Relaxed surfaces of NP23As8Ga32 (I222)

Miller indices refer to the conventional cell with roughly a = 10.9 Å, b = 10.9 Å, c = 21.9 Å. A slab's termination, or an adsorbate's site, needn't be the most stable one. Unless it was free, the lattice is the bulk crystal's, which may come from another functional.

A (110) slab (16 As, 64 Ga, 2 N and 46 P atoms), relaxed in r2SCAN with the first 62 atoms held:
128
Lattice="13.408 0 0 -4.4689 12.6413 0 0 0 27.7696" pbc="T T F"
Ga 0.015 2.355 10.843
Ga 4.487 8.673 10.835
P 6.705 0 10.873
Ga 6.714 2.384 10.875
P 2.235 3.161 10.873
P 8.938 3.163 10.862
Ga 2.255 5.523 10.904
P -2.235 6.322 10.873
Ga -2.229 8.708 10.941
P -0.002 9.482 10.884
P 6.705 9.482 10.873
Ga -0.009 11.839 10.871
Ga 6.728 11.842 10.911
P 0.001 0.002 10.955
As 3.284 0.001 12.848
P 10.132 0.005 12.849
Ga 3.353 2.408 12.813
Ga 10.023 2.358 12.798
As -1.094 3.097 12.847
P 5.587 3.161 12.8
Ga -1.116 5.533 12.825
Ga 5.549 5.52 12.768
P 1.113 6.314 12.809
As 7.823 6.325 12.8
Ga 1.083 8.676 12.819
Ga 7.824 8.736 12.814
As 3.358 9.488 12.805
Ga 3.396 11.903 12.825
P -3.376 9.548 12.856
Ga -3.522 11.943 13.058
N 0 0 14.744
P 6.712 0.008 14.743
Ga 6.726 2.367 14.711
P 2.188 3.094 14.742
P 8.944 3.156 14.744
Ga 2.232 5.483 14.713
P 4.47 6.321 14.744
P 11.169 6.311 14.745
Ga -2.225 8.671 14.714
P -0.005 9.485 14.744
P 6.752 9.547 14.746
Ga 7.006 11.944 14.72
Ga 0.013 2.055 14.768
Ga 8.949 5.511 14.776
Ga 4.514 8.71 14.774
Ga 0.023 11.849 14.774
Ga -3.495 11.981 16.429
P 3.28 0.001 16.632
As 10.124 0 16.641
P 12.311 3.087 16.639
As -3.375 9.544 16.64
Ga 3.31 2.353 16.673
Ga 10.057 2.406 16.69
As 5.584 3.157 16.688
Ga -1.152 5.472 16.663
Ga 5.584 5.57 16.72
As 1.113 6.313 16.683
P 7.821 6.321 16.688
Ga 1.12 8.729 16.669
Ga 7.786 8.678 16.675
P 3.357 9.487 16.679
Ga 3.351 11.849 16.663
P 9.093 3.095 6.783
P 2.428 3.16 6.815
P -2.127 6.217 6.788
P 6.746 9.253 6.812
P 0.137 9.426 6.804
P 2.333 12.516 6.788
P -4.319 12.581 6.871
Ga 7.07 2.108 7.331
Ga 7.025 11.538 7.347
Ga 0.332 2.235 7.379
Ga 9.222 5.335 7.374
Ga -1.886 8.45 7.358
Ga 0.265 11.661 7.393
Ga 2.804 5.416 7.456
N 4.418 6.391 7.453
Ga 4.71 8.254 7.482
Ga 5.534 5.617 8.822
Ga 3.297 2.381 8.878
Ga 10.044 2.429 8.858
P -1.127 3.188 8.931
As 5.575 3.192 8.861
Ga -1.175 5.544 8.859
P 7.785 6.326 8.908
As 1.114 6.351 8.898
Ga 7.752 8.677 8.879
Ga 1.078 8.765 8.888
P 3.319 9.47 8.921
As 10.037 9.489 8.926
Ga 3.277 11.831 8.86
Ga -3.369 11.913 8.943
As 5.566 12.638 8.908
P 3.332 0.024 8.952
Ga 8.951 5.518 10.833
P 4.478 6.311 10.855
P 13.384 0.027 18.491
P 6.661 0.009 18.582
P 2.197 3.168 18.608
P 8.916 3.189 18.614
P 11.135 6.335 18.58
P 4.444 6.352 18.641
P -0.018 9.508 18.595
P 6.67 9.492 18.609
Ga -0.07 11.874 18.638
Ga -0.042 2.386 18.67
Ga 6.699 2.369 18.729
Ga 2.226 5.53 18.732
Ga 8.903 5.557 18.687
Ga -2.244 8.72 18.685
Ga 4.433 8.722 18.689
Ga 6.703 11.859 18.714
Ga -3.079 11.635 20.039
Ga 3.642 2.184 20.134
Ga 10.327 2.156 20.139
Ga -0.835 5.36 20.128
Ga 1.38 8.484 20.143
Ga 8.113 8.504 20.135
Ga 3.625 11.666 20.13
Ga 5.861 5.315 20.164
P 5.679 3.086 20.75
P 1.198 6.261 20.747
P -3.257 9.427 20.71
P 5.67 12.573 20.727
As -1.002 12.539 20.837
As -0.986 3.073 20.855
As 7.962 6.228 20.881
As 3.474 9.394 20.878

A (102) slab (24 As, 96 Ga, 3 N and 69 P atoms), relaxed in r2SCAN:
192
Lattice="10.9489 0 0 0 30.9631 0 0 0 25.6428" pbc="T T F"
As 8.328 25.171 6.613
As 8.312 9.656 6.687
As 8.343 17.388 6.678
As 8.112 2.104 6.816
P 8.264 21.26 6.807
P 8.293 29.068 6.778
P 8.288 13.521 6.851
P 8.069 5.681 7.001
Ga 7.243 0.01 7.438
Ga 7.225 15.447 7.425
Ga 7.213 19.33 7.422
Ga 7.234 23.213 7.37
Ga 7.235 27.135 7.366
Ga 7.221 7.722 7.482
Ga 7.209 11.605 7.45
Ga 6.913 3.885 7.865
P 0.06 0.073 8.684
P 0.075 3.852 8.746
P 0.055 7.739 8.707
P 0.084 11.573 8.728
P 0.083 19.305 8.697
Ga 9.746 21.274 8.736
P 0.079 23.247 8.676
P 0.085 27.079 8.662
Ga 9.752 29.05 8.725
Ga 9.631 1.972 8.848
Ga 9.697 5.784 8.803
Ga 9.671 9.667 8.84
Ga 9.732 13.53 8.805
Ga 9.673 25.165 8.771
P 5.419 0.15 8.918
P 0.073 15.493 8.921
P 5.374 15.469 8.909
Ga 9.661 17.403 8.851
P 5.393 19.277 8.945
P 5.399 23.253 8.863
P 5.397 27.145 8.866
P 5.406 7.646 8.966
P 5.384 11.56 8.967
N 5.47 3.859 9.261
Ga 4.29 21.275 9.339
Ga 4.203 25.197 9.32
Ga 4.277 29.135 9.343
Ga 4.201 9.59 9.411
Ga 4.213 13.529 9.389
Ga 4.126 17.36 9.397
Ga 4.432 2.223 9.469
Ga 4.501 5.53 9.486
Ga 1.124 0.09 10.727
Ga 1.086 23.266 10.744
P 8.179 25.16 10.739
Ga 1.091 27.059 10.727
As 8.219 29.043 10.748
P 8.177 1.952 10.841
Ga 1.098 3.838 10.808
As 8.197 5.798 10.845
Ga 1.113 7.751 10.751
P 8.185 9.678 10.817
Ga 1.091 11.56 10.795
As 8.237 13.574 10.83
P 8.215 17.369 10.832
Ga 1.09 19.296 10.764
As 8.222 21.279 10.763
Ga 6.829 0.043 10.945
P 2.622 1.995 10.89
As 2.603 5.766 10.895
Ga 6.804 15.506 10.933
As 2.525 21.284 10.887
Ga 6.826 23.25 10.897
P 2.545 25.165 10.886
Ga 6.833 27.074 10.893
As 2.521 29.051 10.893
Ga 6.791 3.841 10.989
Ga 6.825 7.776 10.986
P 2.536 9.657 10.958
Ga 6.847 11.59 10.984
As 2.472 13.567 10.976
P 2.482 17.372 10.988
Ga 6.86 19.292 10.962
Ga 0.893 15.507 11.087
Ga 9.48 25.152 12.727
P 5.383 0.001 12.821
P 10.889 0.001 12.821
Ga 4.008 1.929 12.818
Ga 9.502 1.934 12.826
P 10.857 7.749 12.826
Ga 4.014 9.665 12.826
Ga 9.495 9.719 12.798
P 5.383 11.601 12.837
P 10.836 11.699 12.835
P 5.369 15.483 12.821
N 10.779 15.483 12.821
Ga 9.618 17.179 12.786
Ga 4.02 17.435 12.792
P 10.836 19.266 12.807
P 5.383 19.364 12.806
Ga 9.495 21.246 12.845
Ga 4.014 21.3 12.817
P 5.383 23.23 12.776
P 10.857 23.216 12.817
Ga 4.009 25.162 12.755
P 5.372 27.1 12.766
P 10.849 27.087 12.781
Ga 4.008 29.036 12.825
Ga 9.502 29.031 12.817
P 5.372 3.865 12.877
P 10.849 3.878 12.862
Ga 4.009 5.803 12.888
Ga 9.48 5.813 12.916
P 5.383 7.735 12.867
Ga 4.02 13.53 12.851
Ga 9.618 13.786 12.857
Ga 0.893 15.458 14.556
Ga 6.833 3.891 14.75
Ga 6.826 7.715 14.746
Ga 6.86 11.673 14.681
P 2.482 13.593 14.655
Ga 6.804 15.459 14.709
As 2.472 17.398 14.667
Ga 6.847 19.375 14.659
P 2.536 21.308 14.685
Ga 6.825 23.189 14.656
As 2.603 25.199 14.748
Ga 6.791 27.124 14.654
Ga 6.829 30.922 14.698
As 2.521 1.915 14.75
P 2.545 5.8 14.757
As 2.525 9.681 14.756
P 8.215 13.596 14.811
As 8.237 17.391 14.812
Ga 1.091 19.405 14.848
P 8.185 21.287 14.826
As 8.197 25.167 14.798
Ga 1.098 27.127 14.834
P 2.622 28.97 14.753
P 8.177 29.013 14.801
As 8.219 1.922 14.895
Ga 1.091 3.906 14.916
P 8.179 5.805 14.904
Ga 1.086 7.699 14.899
As 8.222 9.686 14.879
Ga 1.09 11.669 14.878
Ga 1.113 23.215 14.891
Ga 1.124 30.875 14.916
Ga 4.126 13.605 16.246
Ga 4.201 21.375 16.232
Ga 4.501 25.435 16.157
Ga 4.432 28.742 16.174
Ga 4.277 1.83 16.3
Ga 4.203 5.768 16.323
Ga 4.29 9.69 16.303
Ga 4.213 17.436 16.254
N 5.47 27.106 16.382
P 5.393 11.688 16.698
P 0.073 15.472 16.722
P 5.374 15.496 16.734
P 5.384 19.405 16.676
P 5.406 23.319 16.676
P 5.419 30.815 16.725
P 5.397 3.82 16.777
P 5.399 7.712 16.779
Ga 9.661 13.562 16.791
Ga 9.732 17.435 16.838
Ga 9.671 21.298 16.803
Ga 9.697 25.181 16.84
Ga 9.631 28.993 16.795
Ga 9.752 1.915 16.918
Ga 9.673 5.8 16.872
Ga 9.746 9.692 16.907
P 0.083 11.66 16.946
P 0.084 19.392 16.915
P 0.055 23.226 16.936
P 0.075 27.113 16.897
P 0.085 3.886 16.981
P 0.079 7.718 16.966
P 0.06 30.892 16.959
Ga 6.913 27.08 17.778
Ga 7.213 11.635 18.22
Ga 7.225 15.518 18.218
Ga 7.209 19.36 18.193
Ga 7.221 23.243 18.161
Ga 7.243 30.955 18.205
Ga 7.235 3.83 18.277
Ga 7.234 7.752 18.273
P 8.069 25.284 18.642
P 8.264 9.705 18.836
P 8.288 17.444 18.792
As 8.112 28.861 18.827
P 8.293 1.897 18.865
As 8.328 5.794 19.03
As 8.343 13.577 18.965
As 8.312 21.309 18.956

A (110) slab (16 As, 64 Ga, 2 N and 46 P atoms), relaxed in r2SCAN with the first 63 atoms held:
128
Lattice="13.408 0 0 -4.4689 12.6413 0 0 0 27.6097" pbc="T T F"
P 3.28 0.001 10.834
As 10.124 0 10.843
P 12.311 3.087 10.841
As -3.375 9.544 10.842
Ga 3.31 2.353 10.876
Ga 10.057 2.406 10.892
As 5.584 3.157 10.89
Ga -1.152 5.472 10.865
Ga 5.584 5.57 10.922
As 1.113 6.313 10.886
P 7.821 6.321 10.89
Ga 1.12 8.729 10.871
Ga 7.786 8.678 10.877
P 3.357 9.487 10.881
Ga 3.351 11.849 10.865
Ga -0.014 11.841 12.749
P 8.937 12.639 12.735
P 6.703 0 12.817
Ga 0.016 2.351 12.779
P 2.234 3.16 12.817
P 8.936 3.16 12.828
Ga 8.929 5.517 12.815
P -2.234 6.319 12.817
Ga -2.226 8.703 12.819
Ga 4.484 8.675 12.786
P -0.001 9.483 12.806
P 6.704 9.48 12.817
Ga 6.724 11.842 12.847
Ga 6.708 2.386 12.884
Ga 2.258 5.521 12.855
P 4.47 6.322 12.898
As 3.353 0.003 14.743
As -1.112 3.166 14.748
Ga 1.084 8.677 14.741
P -3.353 9.48 14.744
Ga -3.39 11.84 14.711
Ga 3.353 2.414 14.758
Ga 10.02 2.354 14.762
P 5.561 3.227 14.8
Ga -1.074 5.582 14.768
P 1.192 6.325 14.793
As 7.753 6.32 14.791
Ga 7.821 8.727 14.757
As 3.374 9.416 14.791
Ga 3.353 11.852 14.768
P 5.582 12.633 14.752
Ga 5.415 5.621 15.002
P -0.001 -0.001 16.687
Ga 6.713 2.349 16.658
Ga 0.043 2.388 16.718
P 2.281 3.226 16.689
P 8.932 3.163 16.687
Ga 8.96 5.527 16.717
Ga 2.535 5.622 16.664
P -2.227 6.327 16.686
N 4.469 6.319 16.687
Ga 4.482 8.375 16.711
Ga -2.213 8.686 16.655
P 6.657 9.413 16.686
P 0.005 9.476 16.687
Ga 0.01 11.83 16.72
Ga 6.7 11.802 16.657
P 2.229 12.63 16.689
As 7.947 6.241 6.702
As 3.516 9.374 6.697
As -0.902 2.946 6.77
P 5.669 3.1 6.831
P 1.23 6.237 6.826
As -1.215 12.582 6.774
P -3.368 9.612 6.913
P 5.829 12.545 6.909
Ga 5.858 5.321 7.447
Ga 1.406 8.471 7.421
Ga 8.093 8.514 7.45
Ga 10.373 2.133 7.455
Ga 3.637 2.199 7.451
Ga -0.764 5.262 7.47
Ga 3.755 11.636 7.47
Ga -3.318 11.812 7.713
Ga 6.71 2.367 8.84
Ga -2.253 8.713 8.817
P 6.685 0 8.917
Ga -0.015 2.065 8.924
P 8.931 3.181 8.945
Ga 2.217 5.502 8.854
Ga 8.912 5.55 8.88
P 11.153 6.326 8.92
Ga 4.462 8.74 8.895
P -0.022 9.511 8.931
Ga -0.053 11.883 8.852
Ga 7.013 11.945 8.9
P 2.157 3.116 8.971
P 4.447 6.35 8.991
P 6.707 9.552 8.976
N 13.399 0.016 9.055
Ga -3.49 11.986 10.715
Ga 5.425 5.681 18.386
P 3.319 0.017 18.619
As 5.542 3.233 18.596
P 12.275 3.176 18.623
As 1.16 6.331 18.605
P 7.724 6.339 18.56
P 3.347 9.433 18.575
As 10.031 9.495 18.645
As 10.042 0.002 18.653
Ga 3.284 2.372 18.68
Ga 10.033 2.433 18.679
Ga -1.151 5.53 18.654
Ga 1.098 8.749 18.7
Ga 7.745 8.686 18.679
Ga 3.298 11.81 18.653
Ga -3.381 11.915 18.688
Ga 7.039 2.163 20.148
Ga 9.153 5.337 20.11
Ga 0.277 2.177 20.176
Ga 2.589 5.27 20.192
Ga -1.885 8.442 20.19
Ga 4.75 8.497 20.157
Ga 7.058 11.593 20.212
Ga 0.268 11.654 20.157
P 4.658 6.227 20.579
P 9.06 3.114 20.739
P -2.166 6.204 20.698
P 2.33 12.55 20.699
P 2.345 3.041 20.765
P 0.137 9.42 20.762
P 6.812 9.358 20.765
P -4.328 12.581 20.762

A (012) slab (24 As, 96 Ga, 3 N and 69 P atoms), relaxed in r2SCAN with the first 64 atoms held:
192
Lattice="10.9467 0 0 0 30.9661 0 0 0 23.968" pbc="T T F"
As 5.473 11.613 10.841
N 0 0 10.919
P 5.473 0 10.919
Ga 9.738 1.662 10.918
Ga 4.074 1.902 10.92
As 0 3.793 10.919
As 5.477 3.864 10.913
Ga 4.089 5.842 10.926
Ga 9.565 5.799 10.912
P 0 7.742 10.918
P 5.473 7.746 10.914
Ga 4.076 9.653 10.923
Ga 9.519 9.655 10.889
As 10.943 11.606 10.912
Ga 4.08 13.576 10.917
Ga 9.528 13.56 10.896
P 0 15.483 10.919
P 5.473 15.483 10.919
Ga 4.08 17.39 10.921
Ga 9.528 17.406 10.942
As 10.943 19.36 10.926
Ga 4.076 21.313 10.915
Ga 9.519 21.311 10.949
P 0 23.224 10.92
P 5.473 23.22 10.924
Ga 4.089 25.124 10.912
Ga 9.565 25.167 10.926
As 5.477 27.102 10.925
As 0 27.174 10.919
Ga 4.074 29.064 10.918
Ga 9.738 29.304 10.92
As 5.473 19.353 10.997
Ga 1.208 0 12.581
Ga 6.873 0.001 12.821
P 2.678 1.896 12.814
P 8.269 1.896 12.815
Ga 6.858 7.735 12.819
P 8.203 9.672 12.847
Ga 6.855 11.606 12.847
P 8.204 13.544 12.85
Ga 1.419 15.506 12.842
Ga 6.866 15.485 12.826
Ga 1.428 23.195 12.833
Ga 6.87 23.229 12.831
P 2.744 25.153 12.849
P 2.674 29.069 12.809
P 8.272 29.076 12.816
Ga 6.892 3.848 12.867
Ga 1.393 3.869 12.882
P 2.731 5.81 12.859
P 8.216 5.802 12.85
Ga 1.381 7.749 12.861
P 2.73 9.682 12.862
Ga 1.384 11.62 12.89
P 2.743 13.553 12.858
P 2.796 17.459 12.894
P 8.151 17.458 12.894
Ga 1.399 19.353 12.888
P 2.799 21.244 12.893
P 8.148 21.251 12.899
P 8.217 25.168 12.859
Ga 1.397 27.091 12.878
Ga 6.901 27.125 12.876
Ga 6.682 19.355 13.127
As 5.606 0.034 6.745
As 0.184 7.735 6.716
As 5.65 7.885 6.731
As 5.646 15.324 6.732
As 0.169 15.493 6.713
As 0.155 23.219 6.723
As 5.644 23.209 6.735
P 0.134 11.613 6.846
As 0.231 0.002 6.902
P 0.132 3.872 6.857
P 5.563 3.892 6.915
P 5.605 19.279 6.915
P 0.111 19.352 6.859
P 0.124 27.096 6.855
P 5.569 27.154 6.93
Ga 9.936 5.789 7.445
Ga 9.945 9.688 7.426
Ga 9.94 13.534 7.428
Ga 4.458 17.32 7.447
Ga 4.393 1.963 7.501
Ga 9.933 1.962 7.468
Ga 4.469 5.885 7.454
Ga 4.557 9.913 7.539
N 5.371 11.608 7.49
Ga 4.552 13.3 7.539
Ga 9.92 17.435 7.458
Ga 4.464 21.23 7.456
Ga 9.918 21.268 7.465
Ga 4.471 25.182 7.471
Ga 9.928 25.18 7.453
Ga 9.93 29.009 7.467
Ga 4.393 29.076 7.508
Ga 6.802 11.609 8.784
Ga 6.806 0.01 8.913
Ga 1.379 3.882 8.886
Ga 6.874 3.85 8.903
Ga 6.811 7.745 8.912
Ga 1.341 7.757 8.914
P 8.169 9.678 8.928
Ga 1.363 11.611 8.884
P 8.171 13.54 8.936
Ga 1.333 15.471 8.905
Ga 6.803 15.466 8.918
Ga 1.369 19.341 8.872
Ga 6.847 19.339 8.94
Ga 1.327 23.214 8.907
Ga 6.803 23.23 8.927
Ga 1.371 27.098 8.883
Ga 6.879 27.135 8.919
P 2.643 1.898 9.047
P 8.233 1.889 9.033
P 2.717 5.837 8.986
P 8.189 5.813 8.977
P 2.717 9.687 8.974
P 2.711 13.538 8.974
P 2.711 17.387 8.982
P 8.179 17.393 8.995
P 2.708 21.289 8.979
P 8.174 21.298 8.999
P 2.704 25.144 8.983
P 8.187 25.161 8.991
P 2.64 29.084 9.047
P 8.235 29.093 9.036
Ga 1.158 0.005 9.214
N 5.443 19.356 14.73
As 10.921 30.962 14.702
Ga 4.005 1.935 14.826
Ga 9.514 1.961 14.85
P 5.431 3.832 14.757
P 10.913 3.865 14.789
Ga 4.054 5.755 14.849
As 5.443 7.75 14.812
As 10.917 7.744 14.848
P 5.449 11.648 14.772
P 10.918 11.623 14.798
Ga 4.05 13.554 14.849
As 10.935 15.519 14.845
As 5.44 15.56 14.792
Ga 4.246 17.706 14.818
P 10.913 19.356 14.807
Ga 4.248 21.007 14.816
As 5.441 23.155 14.792
As 10.942 23.193 14.843
Ga 4.06 25.167 14.832
P 5.439 27.098 14.762
P 10.92 27.089 14.786
Ga 4.006 28.998 14.822
Ga 9.519 28.993 14.85
As 5.446 30.95 14.803
Ga 9.514 5.76 14.861
Ga 4.048 9.744 14.858
Ga 9.515 9.727 14.855
Ga 9.531 13.529 14.855
Ga 9.483 17.478 14.877
Ga 9.486 21.236 14.879
Ga 9.538 25.183 14.863
Ga 6.871 19.357 16.087
Ga 7.151 3.848 16.323
Ga 1.699 3.867 16.332
Ga 1.707 11.633 16.343
Ga 7.172 11.631 16.328
Ga 1.893 15.533 16.321
Ga 7.247 15.483 16.343
Ga 1.738 19.357 16.306
Ga 1.903 23.181 16.313
Ga 7.246 23.231 16.344
Ga 1.708 27.076 16.324
Ga 7.164 27.095 16.325
Ga 1.787 30.955 16.292
Ga 1.814 7.746 16.385
Ga 7.262 7.745 16.369
Ga 7.263 30.956 16.367
P 8.151 17.547 16.847
P 3.012 21.197 16.849
P 8.151 21.168 16.848
P 2.866 1.947 16.909
P 8.353 1.957 16.92
P 2.896 5.764 16.924
P 8.327 5.76 16.919
P 2.893 9.726 16.934
P 8.346 9.72 16.922
P 2.904 13.538 16.924
P 8.355 13.537 16.922
P 3.008 17.516 16.852
P 2.916 25.181 16.909
P 8.341 25.185 16.919
P 2.869 28.997 16.906
P 8.357 28.992 16.919

A (121) slab (24 As, 96 Ga, 3 N and 69 P atoms), relaxed in r2SCAN with the first 79 atoms held:
192
Lattice="13.408 0 0 -0.0003 20.4801 0 0 0 28.0927" pbc="T T F"
P 11.169 5.843 11.216
P 4.47 5.852 11.211
P 4.467 16.096 11.222
P 11.173 16.092 11.211
Ga 2.232 5.064 11.5
Ga 8.949 5.114 11.548
Ga 8.955 15.329 11.482
Ga 2.239 15.401 11.566
As 10.033 9.553 11.748
P 3.357 9.515 11.806
As 3.284 19.764 11.845
P 10.131 19.769 11.844
Ga 1.12 8.809 12.083
Ga 7.786 8.764 12.108
Ga 7.865 19.072 12.103
P 8.937 13.134 12.331
Ga 0.946 19.197 12.304
P 2.188 2.863 12.429
P 8.944 2.922 12.407
P 2.234 13.167 12.406
Ga 13.394 12.4 12.646
Ga 6.726 2.179 12.676
Ga 6.724 12.438 12.736
Ga 0.013 1.912 12.846
As 1.113 6.577 13.01
P 7.821 6.586 13.011
As 7.827 16.828 12.997
P 1.093 16.903 13.022
Ga 12.256 5.791 13.309
Ga 5.584 5.903 13.325
Ga 5.551 16.081 13.317
Ga 12.292 16.135 13.29
N 0 0 13.6
P 6.712 0.007 13.596
P -0.001 10.238 13.589
P 6.704 10.24 13.6
Ga 11.474 19.826 13.842
Ga 4.484 9.483 13.877
Ga 11.182 9.522 13.896
Ga 4.491 19.758 13.928
P 12.311 3.574 14.188
As 5.584 3.658 14.207
P 5.582 13.89 14.2
As 12.292 13.897 14.188
Ga 3.31 2.908 14.497
Ga 10.057 2.963 14.493
Ga 10.018 13.141 14.462
Ga 3.353 13.173 14.511
P 11.174 7.314 14.795
P 4.463 17.558 14.793
P 11.22 17.616 14.772
P 4.47 7.347 14.87
Ga 2.258 6.588 15.132
Ga 8.929 6.57 15.096
Ga 2.244 16.793 15.074
Ga 8.982 16.852 15.115
P 3.28 0.714 15.348
Ga 0.974 0.026 15.41
As 10.124 0.716 15.357
P 10.055 10.968 15.384
As 3.374 10.927 15.452
Ga 1.084 10.224 15.686
Ga 7.821 10.276 15.681
Ga 7.82 20.472 15.677
P 2.234 4.388 15.99
P 8.936 4.393 16
P 2.229 14.62 15.995
P 8.938 14.628 15.99
Ga 0.016 3.625 16.26
Ga 6.708 3.698 16.344
Ga 6.7 13.841 16.278
Ga 0.01 13.891 16.326
As 1.094 18.33 16.527
P 1.192 8.065 16.623
As 7.753 8.061 16.623
P 7.826 18.292 16.584
Ga 12.334 7.368 16.881
Ga 12.255 17.541 16.886
Ga 5.588 17.586 16.862
As 5.349 1.535 6.979
As 11.85 11.745 7.027
P 12.049 1.476 7.115
P 5.5 11.781 7.173
P 4.675 3.789 7.446
P 4.825 13.933 7.442
P 11.5 3.642 7.483
P 11.191 13.98 7.51
Ga 3.594 0.129 7.843
Ga 10.315 0.121 7.836
As 3.625 7.988 7.892
Ga 3.746 10.41 7.86
As 10.291 18.187 7.9
P 10.138 8.221 8.014
P 3.531 18.294 8.017
Ga 10.038 10.551 8.069
Ga 2.575 3.631 8.319
Ga 9.382 3.573 8.325
Ga 2.703 13.835 8.302
Ga 9.175 13.593 8.5
Ga 1.487 7.477 8.832
P 2.079 11.682 8.835
Ga 8.16 17.629 8.833
P 8.761 1.433 8.899
P 2.055 1.469 8.893
Ga 8.159 7.521 8.879
Ga 1.495 17.784 8.939
Ga 13.195 11.069 9.037
N 8.821 11.747 9.028
Ga 6.502 0.813 9.081
Ga 13.222 0.791 9.084
Ga 6.875 11.185 9.111
P 1.149 5.18 9.335
As 7.841 5.158 9.297
As 1.131 15.403 9.288
P 7.813 15.327 9.357
Ga 12.168 14.565 9.645
Ga 5.495 4.322 9.657
Ga 12.285 4.349 9.691
Ga 5.529 14.624 9.665
P 13.369 8.846 9.924
P 6.683 8.913 9.957
P 6.675 19.059 9.959
P 13.348 19.109 10.066
Ga 11.153 8.008 10.21
Ga 4.453 8.055 10.26
Ga 4.434 18.253 10.259
Ga 11.131 18.27 10.272
P 12.22 12.446 10.64
P 5.555 2.213 10.679
As 5.59 12.456 10.686
As 12.281 2.182 10.768
Ga 9.93 11.743 10.799
Ga 3.287 11.687 10.935
Ga 9.991 1.442 10.965
Ga 3.327 1.507 10.953
P 0.042 1.422 17.115
Ga 5.428 7.513 17.08
P 6.738 1.465 17.202
P 0.026 11.688 17.215
P 6.722 11.65 17.235
Ga 4.464 0.702 17.398
Ga 11.186 10.937 17.443
Ga 11.21 0.708 17.492
Ga 4.493 10.756 17.543
As 12.308 5.142 17.809
P 5.573 5.232 17.816
As 5.583 15.361 17.828
P 12.252 15.357 17.78
Ga 3.35 4.526 18.115
Ga 3.272 14.685 18.143
Ga 10.005 14.695 18.149
Ga 9.987 4.453 18.166
N 4.453 8.813 18.235
P 4.424 18.997 18.33
P 11.149 8.744 18.359
P 11.105 18.959 18.366
Ga 2.505 8.117 18.673
Ga 8.882 7.947 18.811
Ga 8.834 18.185 18.771
Ga 2.159 18.254 18.774
P 10.057 2.22 18.92
As 3.376 2.252 18.93
P 3.344 12.431 18.861
As 10.04 12.413 19.01
Ga 1.172 1.357 19.336
Ga 7.897 1.399 19.415
Ga 7.821 11.507 19.444
Ga 1.202 11.679 19.396
Ga 7.021 4.795 19.619
Ga 0.498 4.859 19.614
Ga 0.3 15.032 19.589
P 2.515 5.973 19.727
Ga 7.075 14.908 19.687
P 2.315 16.108 19.737
P 9.059 5.83 19.801
Ga 5.526 9.445 19.781
P 9.063 16.063 19.78
Ga 12.559 9.546 20.061
Ga 5.706 19.82 20.11
Ga 12.422 19.85 20.087
P 7.747 9.311 20.331
Ga 11.763 1.75 20.425
As 1.495 9.475 20.447
Ga 4.963 11.828 20.383
P 1.263 19.713 20.367
Ga 5.074 1.685 20.514
Ga 11.839 11.88 20.517
As 8.027 19.663 20.515
P 0.247 2.943 20.892
P 6.917 2.947 20.978
P 6.817 13.024 21.006
P 0.229 13.206 20.977
